Relaxed structures from a DFT study of these cases:
- a 2-atom Mn cluster on bare cubic TaN(100), distorted
- a single Mn adatom on bare cubic TaN(100), distorted
- a 3-atom Mn cluster on bare cubic TaN(100), distorted
- a 4-atom Mn cluster on bare cubic TaN(100), distorted
- a 5-atom Mn cluster on bare cubic TaN(100), distorted
- a 6-atom Mn cluster on bare cubic TaN(100), distorted

They can include metastable forms and reference structures, such as a clean host or a free molecule. Learned potentials proposed many of the starting structures, and made any amorphous part.

A slab (Mn5N48Ta48, net moment 20.4 μB), relaxed in r2SCAN+rVV10 with the first 32 atoms held:
101
Lattice="12.4087 0 0 0 12.4087 0 0 0 23.4" pbc="T T F"
N 0 0 2
N 3.102 0 2
N 6.204 0 2
N 9.307 0 2
Ta 1.551 1.551 2
Ta 4.653 1.551 2
Ta 7.755 1.551 2
Ta 10.858 1.551 2
N 0 3.102 2
N 3.102 3.102 2
N 6.204 3.102 2
N 9.307 3.102 2
Ta 1.551 4.653 2
Ta 4.653 4.653 2
Ta 7.755 4.653 2
Ta 10.858 4.653 2
N 0 6.204 2
N 3.102 6.204 2
N 6.204 6.204 2
N 9.307 6.204 2
Ta 1.551 7.755 2
Ta 4.653 7.755 2
Ta 7.755 7.755 2
Ta 10.858 7.755 2
N 0 9.306 2
N 3.102 9.306 2
N 6.204 9.306 2
N 9.307 9.306 2
Ta 1.551 10.858 2
Ta 4.653 10.858 2
Ta 7.755 10.858 2
Ta 10.858 10.858 2
Ta 2.914 0.017 4.128
Ta 9.126 0.026 4.138
N 1.562 1.737 4.112
N 7.756 1.738 4.125
Ta 9.454 3.11 4.135
N 1.546 4.477 4.138
N 7.745 4.485 4.102
N 4.664 4.831 4.093
Ta 2.935 6.18 4.141
Ta 6.358 6.227 4.146
N 4.625 7.595 4.134
N 1.596 7.93 4.117
N 7.806 7.931 4.096
Ta 3.302 9.314 4.115
Ta 9.511 9.303 4.104
N 1.571 10.677 4.131
N 7.798 10.71 4.103
N 10.843 11.038 4.135
N 4.636 11.057 4.119
Ta 0.115 0.001 4.227
Ta 6.345 0.014 4.238
N 4.626 1.387 4.166
N 10.838 1.38 4.155
Ta 3.255 3.125 4.166
Ta 12.279 3.105 4.24
N 10.847 4.837 4.157
Ta 0.118 6.211 4.235
Ta 9.127 6.192 4.156
N 10.844 7.569 4.154
Ta 6.129 9.312 4.235
Ta 12.285 9.296 4.242
Ta 6.09 3.111 4.284
Ta 1.462 1.585 6.215
Ta 4.706 1.59 6.247
Ta 1.458 4.604 6.232
Ta 1.484 7.706 6.202
N 9.307 9.338 6.233
Ta 4.728 10.806 6.223
Ta 1.49 10.869 6.207
N 9.315 12.396 6.249
Ta 7.651 1.549 6.301
Ta 10.962 1.668 6.292
Ta 4.652 4.523 6.278
Ta 7.703 4.558 6.303
Ta 10.985 4.552 6.269
N 3.079 6.193 6.334
N 6.138 6.175 6.285
N 9.299 6.205 6.313
Ta 10.993 7.839 6.342
Ta 7.632 7.898 6.287
Ta 7.592 10.805 6.329
Ta 11.016 10.768 6.32
N 3.078 0 6.377
N 9.32 3.103 6.41
Ta 4.78 7.898 6.371
N 3.114 9.299 6.389
N 3.072 3.08 6.503
N 6.115 0.012 6.589
N 12.389 0.014 6.57
N 12.38 6.186 6.605
N 6.202 3.062 6.694
N 0.144 9.294 6.676
N 0.045 3.091 6.853
N 6.073 9.438 7.089
Mn 6.175 6.041 8.286
Mn 8.906 6.569 8.28
Mn 9.406 9.376 8.274
Mn 9.277 12.192 8.251
Mn 6.765 8.614 8.69

A slab (Mn5N48Ta48, net moment 18.5 μB), relaxed in RPBE with the first 32 atoms held:
101
Lattice="12.4087 0 0 0 12.4087 0 0 0 23.4" pbc="T T F"
N 0 0 2
N 3.102 0 2
N 6.204 0 2
N 9.307 0 2
Ta 1.551 1.551 2
Ta 4.653 1.551 2
Ta 7.755 1.551 2
Ta 10.858 1.551 2
N 0 3.102 2
N 3.102 3.102 2
N 6.204 3.102 2
N 9.307 3.102 2
Ta 1.551 4.653 2
Ta 4.653 4.653 2
Ta 7.755 4.653 2
Ta 10.858 4.653 2
N 0 6.204 2
N 3.102 6.204 2
N 6.204 6.204 2
N 9.307 6.204 2
Ta 1.551 7.755 2
Ta 4.653 7.755 2
Ta 7.755 7.755 2
Ta 10.858 7.755 2
N 0 9.306 2
N 3.102 9.306 2
N 6.204 9.306 2
N 9.307 9.306 2
Ta 1.551 10.858 2
Ta 4.653 10.858 2
Ta 7.755 10.858 2
Ta 10.858 10.858 2
N 7.778 7.908 4.121
N 1.54 10.701 4.148
Ta 0.099 0.015 4.243
Ta 2.946 0.009 4.168
Ta 9.151 0.006 4.171
N 4.641 1.398 4.184
N 10.831 1.399 4.198
N 1.56 1.708 4.158
N 7.75 1.704 4.168
Ta 3.222 3.112 4.246
Ta 9.42 3.103 4.216
N 1.553 4.503 4.156
N 7.746 4.496 4.158
N 4.654 4.801 4.154
N 10.845 4.808 4.199
Ta 2.96 6.195 4.191
Ta 6.335 6.205 4.162
Ta 9.154 6.189 4.192
N 4.637 7.614 4.177
N 10.84 7.585 4.212
N 1.566 7.91 4.16
Ta 3.245 9.31 4.219
Ta 9.473 9.303 4.158
N 7.777 10.712 4.16
N 4.639 11.027 4.17
N 10.85 11.016 4.185
Ta 6.108 3.109 4.342
Ta 12.309 3.098 4.272
Ta 0.101 6.206 4.253
Ta 6.118 9.315 4.282
Ta 12.288 9.29 4.303
Ta 6.326 12.407 4.276
Ta 1.482 1.627 6.317
Ta 4.675 1.594 6.325
Ta 1.472 4.582 6.316
Ta 1.497 7.764 6.297
N 9.3 9.334 6.322
Ta 1.511 10.823 6.285
Ta 4.702 10.807 6.327
N 9.313 12.406 6.333
Ta 7.673 1.563 6.381
Ta 10.965 1.668 6.386
Ta 4.64 4.55 6.372
Ta 7.718 4.574 6.415
Ta 10.973 4.551 6.352
N 3.083 6.201 6.427
N 6.138 6.18 6.357
N 9.308 6.199 6.42
Ta 10.97 7.821 6.445
Ta 7.634 7.862 6.369
Ta 7.591 10.795 6.444
Ta 11 10.78 6.412
Ta 4.738 7.879 6.457
N 3.078 12.407 6.465
N 0.018 0.013 6.614
N 9.321 3.1 6.57
N 3.094 9.305 6.598
N 6.124 0.017 6.659
N 3.08 3.088 6.687
N 12.405 6.19 6.67
N 6.188 3.068 6.802
N 0.101 9.3 6.831
N 0.03 3.098 7.035
N 6.073 9.411 7.22
Mn 9.274 12.174 8.326
Mn 6.229 6.087 8.364
Mn 8.866 6.65 8.422
Mn 9.387 9.368 8.351
Mn 6.865 8.6 8.789

A slab (Mn5N48Ta48, net moment 12.5 μB), relaxed in r2SCAN+rVV10 with the first 32 atoms held:
101
Lattice="12.4087 0 0 0 12.4087 0 0 0 23.4" pbc="T T F"
N 0 0 2
N 3.102 0 2
N 6.204 0 2
N 9.307 0 2
Ta 1.551 1.551 2
Ta 4.653 1.551 2
Ta 7.755 1.551 2
Ta 10.858 1.551 2
N 0 3.102 2
N 3.102 3.102 2
N 6.204 3.102 2
N 9.307 3.102 2
Ta 1.551 4.653 2
Ta 4.653 4.653 2
Ta 7.755 4.653 2
Ta 10.858 4.653 2
N 0 6.204 2
N 3.102 6.204 2
N 6.204 6.204 2
N 9.307 6.204 2
Ta 1.551 7.755 2
Ta 4.653 7.755 2
Ta 7.755 7.755 2
Ta 10.858 7.755 2
N 0 9.306 2
N 3.102 9.306 2
N 6.204 9.306 2
N 9.307 9.306 2
Ta 1.551 10.858 2
Ta 4.653 10.858 2
Ta 7.755 10.858 2
Ta 10.858 10.858 2
Ta 2.929 0.014 4.124
Ta 9.119 0.012 4.147
N 4.631 1.386 4.14
N 10.809 1.377 4.145
N 1.555 1.731 4.143
N 7.768 1.753 4.098
Ta 3.254 3.12 4.127
N 1.521 4.5 4.096
N 7.728 4.468 4.149
N 4.658 4.836 4.129
N 10.907 4.848 4.092
Ta 2.935 6.211 4.139
Ta 0.193 6.264 4.141
N 4.636 7.598 4.14
N 10.816 7.574 4.116
N 7.812 7.932 4.107
N 1.616 7.971 4.137
Ta 3.269 9.33 4.123
Ta 9.511 9.318 4.128
N 7.785 10.674 4.141
N 4.648 11.061 4.142
N 10.843 11.052 4.121
Ta 6.33 0.013 4.205
Ta 9.477 3.128 4.18
Ta 12.237 3.085 4.154
Ta 6.334 6.207 4.235
Ta 9.147 6.175 4.154
Ta 6.095 9.317 4.236
Ta 12.297 9.298 4.247
N 1.549 10.701 4.155
Ta 0.112 0.023 4.279
Ta 6.055 3.108 4.251
Ta 7.709 1.533 6.198
Ta 7.659 4.63 6.227
Ta 7.686 7.732 6.204
Ta 4.789 10.799 6.228
Ta 7.699 10.845 6.229
Ta 10.94 10.86 6.212
Ta 1.5 10.951 6.239
Ta 1.451 1.44 6.322
Ta 10.914 1.458 6.272
Ta 4.773 1.594 6.269
N 3.086 3.065 6.262
N 12.382 3.119 6.304
Ta 4.779 4.574 6.322
Ta 10.7 4.603 6.278
Ta 1.525 4.742 6.33
N 12.262 6.165 6.287
N 3.199 6.255 6.264
Ta 4.774 7.894 6.258
Ta 10.97 7.874 6.254
N 3.128 -0.001 6.37
N 9.259 6.208 6.415
Ta 1.45 7.732 6.382
N 9.334 9.319 6.426
N 3.124 9.351 6.359
N 9.268 3.041 6.451
N 9.283 12.387 6.453
N 6.18 6.211 6.574
N 0.071 9.377 6.595
N 6.198 12.405 6.633
N 6.286 3.066 6.689
N 6.298 9.318 6.736
N 12.362 12.355 6.73
Mn 2.927 3.268 8.243
Mn 2.945 6.097 8.237
Mn 0.11 3.306 8.287
Mn 0.082 6.082 8.3
Mn 1.579 4.689 9.937

A slab (Mn5N48Ta48, net moment 10.1 μB), relaxed in RPBE with the first 32 atoms held:
101
Lattice="12.4087 0 0 0 12.4087 0 0 0 23.4" pbc="T T F"
N 0 0 2
N 3.102 0 2
N 6.204 0 2
N 9.307 0 2
Ta 1.551 1.551 2
Ta 4.653 1.551 2
Ta 7.755 1.551 2
Ta 10.858 1.551 2
N 0 3.102 2
N 3.102 3.102 2
N 6.204 3.102 2
N 9.307 3.102 2
Ta 1.551 4.653 2
Ta 4.653 4.653 2
Ta 7.755 4.653 2
Ta 10.858 4.653 2
N 0 6.204 2
N 3.102 6.204 2
N 6.204 6.204 2
N 9.307 6.204 2
Ta 1.551 7.755 2
Ta 4.653 7.755 2
Ta 7.755 7.755 2
Ta 10.858 7.755 2
N 0 9.306 2
N 3.102 9.306 2
N 6.204 9.306 2
N 9.307 9.306 2
Ta 1.551 10.858 2
Ta 4.653 10.858 2
Ta 7.755 10.858 2
Ta 10.858 10.858 2
N 10.857 7.587 4.145
Ta 2.95 -0.001 4.183
N 4.639 1.389 4.178
N 10.848 1.38 4.17
N 1.559 1.705 4.184
N 7.754 1.72 4.155
Ta 3.252 3.109 4.167
Ta 9.453 3.102 4.231
Ta 12.268 3.09 4.189
N 1.547 4.491 4.156
N 7.752 4.487 4.175
N 4.644 4.82 4.175
N 10.878 4.816 4.163
Ta 0.167 6.22 4.172
Ta 2.945 6.214 4.165
Ta 9.175 6.195 4.218
N 4.642 7.604 4.177
N 1.563 7.936 4.169
N 7.761 7.909 4.165
Ta 3.231 9.312 4.191
Ta 9.443 9.304 4.224
N 1.54 10.696 4.17
N 7.764 10.695 4.183
N 4.648 11.027 4.17
N 10.847 11.022 4.175
Ta 9.158 12.405 4.208
Ta 0.116 0.008 4.3
Ta 6.321 0.002 4.252
Ta 6.073 3.105 4.281
Ta 6.313 6.198 4.26
Ta 6.095 9.311 4.276
Ta 12.283 9.295 4.273
Ta 7.734 1.545 6.301
Ta 10.836 1.489 6.325
Ta 4.771 1.572 6.347
N 3.101 3.048 6.341
Ta 7.707 4.646 6.301
N 3.188 6.252 6.332
Ta 7.718 7.787 6.305
Ta 4.767 7.871 6.343
Ta 10.823 7.867 6.322
Ta 4.739 10.816 6.305
Ta 7.714 10.849 6.332
Ta 1.49 10.896 6.303
Ta 10.883 10.862 6.312
Ta 1.473 1.442 6.419
N 12.377 3.081 6.388
Ta 4.764 4.589 6.419
Ta 10.758 4.618 6.409
Ta 1.548 4.695 6.42
N 12.304 6.232 6.364
Ta 1.504 7.773 6.448
N 3.107 9.338 6.509
N 3.121 12.393 6.484
N 9.279 3.074 6.603
N 9.275 6.22 6.556
N 9.275 12.389 6.64
N 6.209 6.222 6.651
N 0.001 9.333 6.69
N 9.292 9.341 6.669
N 6.207 12.401 6.745
N 6.281 3.082 6.766
N 12.356 12.37 6.762
N 6.254 9.333 6.867
Mn 2.909 3.293 8.322
Mn 0.171 6.048 8.337
Mn 2.9 6.054 8.3
Mn 0.191 3.347 8.353
Mn 1.576 4.687 9.98

A slab (Mn6N48Ta48, net moment 21.4 μB), relaxed in PBEsol with the first 32 atoms held:
102
Lattice="12.4087 0 0 0 12.4087 0 0 0 23.4" pbc="T T F"
N 0 0 2
N 3.102 0 2
N 6.204 0 2
N 9.307 0 2
Ta 1.551 1.551 2
Ta 4.653 1.551 2
Ta 7.755 1.551 2
Ta 10.858 1.551 2
N 0 3.102 2
N 3.102 3.102 2
N 6.204 3.102 2
N 9.307 3.102 2
Ta 1.551 4.653 2
Ta 4.653 4.653 2
Ta 7.755 4.653 2
Ta 10.858 4.653 2
N 0 6.204 2
N 3.102 6.204 2
N 6.204 6.204 2
N 9.307 6.204 2
Ta 1.551 7.755 2
Ta 4.653 7.755 2
Ta 7.755 7.755 2
Ta 10.858 7.755 2
N 0 9.306 2
N 3.102 9.306 2
N 6.204 9.306 2
N 9.307 9.306 2
Ta 1.551 10.858 2
Ta 4.653 10.858 2
Ta 7.755 10.858 2
Ta 10.858 10.858 2
N 4.657 1.387 4.123
N 10.871 1.391 4.116
N 1.543 1.715 4.119
N 7.751 1.71 4.117
N 1.54 4.498 4.133
N 7.742 4.484 4.134
N 4.66 4.814 4.124
N 10.86 4.812 4.136
Ta 0.15 6.208 4.143
Ta 6.354 6.202 4.144
Ta 9.151 6.186 4.108
N 4.662 7.594 4.143
N 10.854 7.593 4.101
N 1.542 7.918 4.142
N 7.758 7.916 4.1
Ta 6.06 9.302 4.137
Ta 9.46 9.328 4.108
Ta 12.253 9.306 4.143
N 1.542 10.691 4.121
N 7.752 10.705 4.138
N 4.665 11.015 4.139
N 10.877 11.029 4.136
Ta 0.15 12.407 4.15
Ta 6.35 12.404 4.147
Ta 3.212 3.107 4.197
Ta 6.066 3.103 4.15
Ta 9.425 3.114 4.211
Ta 12.261 3.112 4.154
Ta 2.98 6.216 4.202
Ta 3.221 9.296 4.212
Ta 2.987 12.401 4.193
Ta 9.193 12.396 4.213
Ta 7.805 1.532 6.204
Ta 1.61 1.55 6.213
Ta 4.597 1.586 6.217
Ta 10.813 1.569 6.204
Ta 1.65 4.608 6.245
Ta 4.562 4.561 6.229
Ta 1.633 10.93 6.223
Ta 10.823 4.542 6.31
Ta 7.803 4.605 6.336
N 0.032 6.144 6.298
N 6.142 6.14 6.309
N 9.347 6.167 6.251
Ta 1.653 7.743 6.318
Ta 7.798 7.73 6.316
Ta 4.552 7.8 6.322
Ta 10.812 7.774 6.317
N 9.267 9.337 6.25
N 0.047 9.373 6.312
N 6.194 9.363 6.289
Ta 4.554 10.85 6.255
Ta 10.801 10.91 6.34
Ta 7.801 10.978 6.313
N 0.016 0.025 6.433
N 6.183 0.034 6.42
N 0.019 3.066 6.447
N 6.198 3.077 6.446
N 3.135 6.175 6.55
N 3.129 0.035 6.627
N 9.332 0.057 6.6
N 9.286 3.054 6.591
N 3.057 9.338 6.589
N 3.082 3.06 6.69
Mn 6.541 6.455 8.144
Mn 12.063 9.058 8.148
Mn 9.323 6.314 8.18
Mn 12.134 6.426 8.152
Mn 6.472 9.1 8.153
Mn 9.286 9.193 8.177

A slab (Mn6N48Ta48, net moment 2.1 μB), relaxed in PBEsol with the first 32 atoms held:
102
Lattice="12.4087 0 0 0 12.4087 0 0 0 23.4" pbc="T T F"
N 0 0 2
N 3.102 0 2
N 6.204 0 2
N 9.307 0 2
Ta 1.551 1.551 2
Ta 4.653 1.551 2
Ta 7.755 1.551 2
Ta 10.858 1.551 2
N 0 3.102 2
N 3.102 3.102 2
N 6.204 3.102 2
N 9.307 3.102 2
Ta 1.551 4.653 2
Ta 4.653 4.653 2
Ta 7.755 4.653 2
Ta 10.858 4.653 2
N 0 6.204 2
N 3.102 6.204 2
N 6.204 6.204 2
N 9.307 6.204 2
Ta 1.551 7.755 2
Ta 4.653 7.755 2
Ta 7.755 7.755 2
Ta 10.858 7.755 2
N 0 9.306 2
N 3.102 9.306 2
N 6.204 9.306 2
N 9.307 9.306 2
Ta 1.551 10.858 2
Ta 4.653 10.858 2
Ta 7.755 10.858 2
Ta 10.858 10.858 2
N 4.603 1.404 4.145
N 10.86 1.374 4.126
N 1.549 1.727 4.106
N 7.741 1.685 4.093
Ta 6.04 3.082 4.107
Ta 9.449 3.085 4.126
N 1.539 4.499 4.11
N 7.76 4.488 4.061
N 4.672 4.822 4.13
N 10.839 4.811 4.143
N 4.678 7.58 4.112
N 10.852 7.601 4.126
N 1.547 7.91 4.117
N 7.75 7.942 4.115
N 1.568 10.675 4.12
N 7.744 10.707 4.134
N 4.593 11.005 4.133
N 10.856 11.021 4.114
Ta 9.153 12.402 4.139
Ta 2.947 0 4.17
Ta 6.268 0.012 4.2
Ta 3.251 3.111 4.153
Ta 12.266 3.113 4.198
Ta 0.114 6.195 4.208
Ta 2.983 6.206 4.173
Ta 6.373 6.215 4.169
Ta 9.169 6.222 4.154
Ta 3.253 9.284 4.159
Ta 6.07 9.312 4.203
Ta 9.43 9.308 4.151
Ta 12.285 9.298 4.192
Ta 0.128 12.405 4.19
Ta 1.513 1.538 6.198
Ta 10.959 1.558 6.242
N 6.167 3.127 6.186
Ta 1.496 4.686 6.207
Ta 7.769 4.662 6.231
Ta 1.514 7.735 6.21
Ta 4.608 7.816 6.222
Ta 10.929 7.84 6.223
Ta 10.917 10.819 6.198
Ta 1.497 10.876 6.212
Ta 7.735 1.428 6.306
N 9.307 3.029 6.271
Ta 10.913 4.596 6.32
Ta 4.489 4.66 6.293
Ta 7.757 7.742 6.307
Ta 4.754 10.944 6.253
Ta 7.646 10.928 6.253
Ta 4.751 1.436 6.354
N 3.077 3.05 6.386
N 6.108 6.23 6.358
N 9.405 6.244 6.384
N 9.297 9.343 6.415
N 3.098 9.363 6.431
N 9.335 12.362 6.38
N 3.048 6.235 6.525
N 6.201 9.3 6.521
N 3.081 12.406 6.478
N 0.05 3.1 6.571
N 12.381 6.214 6.561
N 0.049 9.316 6.607
N 12.398 12.399 6.592
N 6.214 12.343 7.136
Mn 6.323 3.377 8.019
Mn 8.881 3.177 8.156
Mn 6.384 5.823 8.169
Mn 8.833 5.821 8.246
Mn 6.611 1.154 8.638
Mn 7.574 4.167 9.719

A slab (Mn6N48Ta48, net moment 1 μB), relaxed in PBEsol with the first 32 atoms held:
102
Lattice="12.4087 0 0 0 12.4087 0 0 0 23.4" pbc="T T F"
N 0 0 2
N 3.102 0 2
N 6.204 0 2
N 9.307 0 2
Ta 1.551 1.551 2
Ta 4.653 1.551 2
Ta 7.755 1.551 2
Ta 10.858 1.551 2
N 0 3.102 2
N 3.102 3.102 2
N 6.204 3.102 2
N 9.307 3.102 2
Ta 1.551 4.653 2
Ta 4.653 4.653 2
Ta 7.755 4.653 2
Ta 10.858 4.653 2
N 0 6.204 2
N 3.102 6.204 2
N 6.204 6.204 2
N 9.307 6.204 2
Ta 1.551 7.755 2
Ta 4.653 7.755 2
Ta 7.755 7.755 2
Ta 10.858 7.755 2
N 0 9.306 2
N 3.102 9.306 2
N 6.204 9.306 2
N 9.307 9.306 2
Ta 1.551 10.858 2
Ta 4.653 10.858 2
Ta 7.755 10.858 2
Ta 10.858 10.858 2
N 4.657 1.381 4.146
N 10.868 1.374 4.115
N 1.551 1.719 4.109
N 7.754 1.694 4.11
Ta 6.043 3.084 4.105
Ta 9.449 3.092 4.142
N 1.551 4.49 4.116
N 7.763 4.492 4.053
N 4.661 4.815 4.143
N 10.848 4.815 4.13
Ta 6.348 6.22 4.136
N 4.652 7.594 4.129
N 10.856 7.589 4.117
N 1.547 7.91 4.117
N 7.76 7.927 4.123
N 1.541 10.692 4.119
N 7.745 10.687 4.119
N 4.659 11.021 4.124
N 10.886 11.019 4.114
Ta 2.973 0.002 4.168
Ta 6.354 0.004 4.177
Ta 3.24 3.109 4.197
Ta 12.268 3.103 4.197
Ta 0.135 6.195 4.165
Ta 2.976 6.198 4.183
Ta 9.162 6.215 4.163
Ta 3.224 9.305 4.192
Ta 6.078 9.299 4.18
Ta 9.423 9.298 4.202
Ta 12.274 9.301 4.168
Ta 0.159 12.406 4.155
Ta 9.181 12.387 4.164
Ta 1.558 1.575 6.199
Ta 10.924 1.563 6.227
N 6.208 3.095 6.187
Ta 1.564 4.641 6.207
Ta 7.724 4.691 6.212
Ta 1.572 7.786 6.207
Ta 4.564 7.841 6.237
Ta 10.89 7.837 6.226
Ta 1.597 10.829 6.212
Ta 4.583 10.778 6.225
Ta 10.835 10.812 6.201
Ta 7.823 10.855 6.229
Ta 7.924 1.449 6.316
Ta 4.508 1.636 6.316
N 9.345 3.081 6.346
Ta 4.556 4.618 6.319
Ta 10.943 4.587 6.3
N 6.098 6.254 6.319
Ta 7.757 7.782 6.311
N 9.399 6.243 6.372
N 6.179 12.377 6.405
N 0.02 6.22 6.456
N 3.077 6.218 6.512
N 0.02 9.332 6.534
N 6.196 9.324 6.476
N 0.034 12.384 6.459
N 3.09 12.407 6.494
N 9.411 12.362 6.48
N 0.039 3.087 6.558
N 3.02 3.12 6.606
N 9.311 9.3 6.572
N 3.057 9.312 6.666
Mn 6.423 3.085 8.002
Mn 6.274 0.757 8.219
Mn 8.878 3.424 8.194
Mn 6.546 5.775 8.181
Mn 9.015 5.851 8.182
Mn 7.446 4.361 9.834

A slab (Mn6N48Ta48, net moment 20.7 μB), relaxed in PBEsol with the first 32 atoms held:
102
Lattice="12.4087 0 0 0 12.4087 0 0 0 23.4" pbc="T T F"
N 0 0 2
N 3.102 0 2
N 6.204 0 2
N 9.307 0 2
Ta 1.551 1.551 2
Ta 4.653 1.551 2
Ta 7.755 1.551 2
Ta 10.858 1.551 2
N 0 3.102 2
N 3.102 3.102 2
N 6.204 3.102 2
N 9.307 3.102 2
Ta 1.551 4.653 2
Ta 4.653 4.653 2
Ta 7.755 4.653 2
Ta 10.858 4.653 2
N 0 6.204 2
N 3.102 6.204 2
N 6.204 6.204 2
N 9.307 6.204 2
Ta 1.551 7.755 2
Ta 4.653 7.755 2
Ta 7.755 7.755 2
Ta 10.858 7.755 2
N 0 9.306 2
N 3.102 9.306 2
N 6.204 9.306 2
N 9.307 9.306 2
Ta 1.551 10.858 2
Ta 4.653 10.858 2
Ta 7.755 10.858 2
Ta 10.858 10.858 2
Ta 6.355 0.004 4.148
N 4.672 1.395 4.131
N 10.879 1.377 4.14
N 1.538 1.716 4.118
N 7.738 1.711 4.136
Ta 6.054 3.116 4.142
Ta 9.463 3.073 4.1
Ta 12.251 3.103 4.139
N 1.544 4.485 4.139
N 7.763 4.493 4.1
N 4.651 4.822 4.14
N 10.841 4.813 4.1
Ta 0.141 6.191 4.143
Ta 6.353 6.203 4.139
Ta 9.14 6.233 4.099
N 4.657 7.591 4.119
N 10.865 7.595 4.136
N 1.523 7.912 4.13
N 7.724 7.929 4.139
Ta 12.248 9.303 4.148
N 1.542 10.691 4.122
N 7.748 10.693 4.113
N 4.652 11.024 4.123
N 10.856 11.022 4.114
Ta 0.142 -0.001 4.151
Ta 2.988 0.007 4.198
Ta 9.187 0.019 4.213
Ta 3.224 3.115 4.204
Ta 2.971 6.191 4.204
Ta 3.206 9.3 4.197
Ta 6.053 9.307 4.151
Ta 9.417 9.287 4.212
Ta 1.625 1.461 6.221
Ta 4.537 1.528 6.236
N 9.264 3.079 6.239
N 9.333 6.226 6.24
Ta 1.651 7.779 6.235
Ta 4.564 7.845 6.222
Ta 4.584 10.843 6.215
Ta 10.805 10.832 6.201
Ta 1.604 10.871 6.214
Ta 7.792 10.882 6.201
Ta 7.794 1.441 6.313
Ta 10.78 1.494 6.345
N 0.043 3.031 6.298
N 6.169 3.037 6.3
Ta 4.543 4.629 6.317
Ta 10.812 4.637 6.318
Ta 1.645 4.678 6.317
Ta 7.785 4.669 6.317
N 0.019 6.269 6.3
N 6.145 6.275 6.298
Ta 7.817 7.811 6.343
Ta 10.802 7.865 6.314
N 0.009 9.335 6.433
N 6.188 9.335 6.434
N 0 12.38 6.435
N 6.178 12.38 6.434
N 3.054 3.07 6.56
N 3.133 6.237 6.56
N 9.275 9.365 6.595
N 9.321 12.35 6.595
N 3.073 9.345 6.667
N 3.114 12.37 6.666
Mn 6.496 3.341 8.149
Mn 12.072 3.331 8.134
Mn 6.523 5.973 8.134
Mn 12.099 5.964 8.15
Mn 9.294 3.203 8.173
Mn 9.301 6.103 8.174

A slab (Mn6N48Ta48, net moment 12.2 μB), relaxed in PBEsol with the first 32 atoms held:
102
Lattice="12.4087 0 0 0 12.4087 0 0 0 23.4" pbc="T T F"
N 0 0 2
N 3.102 0 2
N 6.204 0 2
N 9.307 0 2
Ta 1.551 1.551 2
Ta 4.653 1.551 2
Ta 7.755 1.551 2
Ta 10.858 1.551 2
N 0 3.102 2
N 3.102 3.102 2
N 6.204 3.102 2
N 9.307 3.102 2
Ta 1.551 4.653 2
Ta 4.653 4.653 2
Ta 7.755 4.653 2
Ta 10.858 4.653 2
N 0 6.204 2
N 3.102 6.204 2
N 6.204 6.204 2
N 9.307 6.204 2
Ta 1.551 7.755 2
Ta 4.653 7.755 2
Ta 7.755 7.755 2
Ta 10.858 7.755 2
N 0 9.306 2
N 3.102 9.306 2
N 6.204 9.306 2
N 9.307 9.306 2
Ta 1.551 10.858 2
Ta 4.653 10.858 2
Ta 7.755 10.858 2
Ta 10.858 10.858 2
N 4.661 1.383 4.119
N 10.854 1.384 4.121
N 1.548 1.716 4.111
N 7.761 1.717 4.148
Ta 9.471 3.102 4.131
N 1.562 4.49 4.12
N 7.77 4.487 4.099
N 4.67 4.815 4.136
N 10.852 4.823 4.134
Ta 6.379 6.21 4.108
Ta 9.148 6.236 4.114
N 4.67 7.593 4.106
N 10.867 7.599 4.122
N 1.552 7.923 4.115
Ta 9.465 9.296 4.148
N 1.569 10.695 4.124
N 7.773 10.696 4.12
N 4.644 11.032 4.117
N 10.835 11.03 4.122
Ta 2.967 0.007 4.17
Ta 6.343 0.007 4.213
Ta 9.146 0.012 4.164
Ta 3.255 3.1 4.165
Ta 6.071 3.099 4.153
Ta 12.273 3.108 4.182
Ta 0.115 6.203 4.2
Ta 2.987 6.201 4.188
N 7.759 7.94 4.152
Ta 3.248 9.31 4.16
Ta 6.075 9.315 4.172
Ta 12.272 9.317 4.185
Ta 0.109 12.403 4.196
Ta 1.527 1.522 6.205
Ta 4.618 1.525 6.224
Ta 10.953 1.536 6.233
Ta 1.541 4.67 6.205
N 9.377 6.226 6.213
Ta 1.554 7.737 6.199
Ta 4.593 7.833 6.218
Ta 1.521 10.892 6.215
Ta 4.675 10.874 6.202
Ta 7.682 10.949 6.236
Ta 10.966 10.869 6.236
Ta 7.699 1.472 6.321
N 6.169 3.084 6.328
N 9.333 3.061 6.268
Ta 4.565 4.632 6.322
Ta 10.969 4.612 6.316
Ta 7.771 4.703 6.286
N 6.104 6.228 6.26
Ta 10.985 7.768 6.311
N 9.307 9.363 6.316
Ta 7.635 7.794 6.387
N 9.326 12.403 6.424
N 0.065 3.085 6.54
N 3.065 3.077 6.474
N 0.037 6.199 6.547
N 3.091 6.216 6.513
N 0.083 9.317 6.528
N 6.167 9.345 6.474
N 3.082 9.352 6.495
N 3.084 12.398 6.532
N 0.019 0.002 6.642
N 6.141 0.005 6.597
Mn 9.1 3.436 8.144
Mn 6.442 6.02 8.143
Mn 9.104 6.208 8.091
Mn 6.497 3.434 8.189
Mn 9.305 8.855 8.161
Mn 7.886 4.839 9.595
